Relaxed surfaces of O9Mg6Ti8Cd4 (P-3m1)

Miller indices refer to the conventional cell with roughly a = 3.0 Å, c = 44.4 Å. A slab's termination, or an adsorbate's site, needn't be the most stable one. Unless it was free, the lattice is the bulk crystal's, which may come from another functional.

A (0001) slab (4 Cd, 6 Mg, 9 O and 8 Ti atoms), relaxed in r2SCAN:
27
Lattice="2.9749 0 0 -1.4875 2.5764 0 0 0 56.08" pbc="T T F"
Cd 0 1.718 7.113
Cd 1.487 0.859 9.876
Ti 0 1.718 12.395
Ti 1.487 0.859 14.609
O 0 0 15.924
Ti 0 1.718 17.214
Ti 1.487 0.859 19.401
O 0 0 20.779
Mg 0 1.718 21.969
O 1.487 0.859 23.184
Mg 0 0 24.398
O 0 1.718 25.612
Mg 1.487 0.859 26.826
O 0 0 28.04
Mg 0 1.718 29.254
O 1.487 0.859 30.468
Mg 0 0 31.682
O 0 1.718 32.896
Mg 1.487 0.859 34.111
O 0 0 35.301
Ti 0 1.718 36.679
Ti 1.487 0.859 38.866
O 0 0 40.156
Ti 0 1.718 41.471
Ti 1.487 0.859 43.685
Cd 0 1.718 46.203
Cd 1.487 0.859 48.969
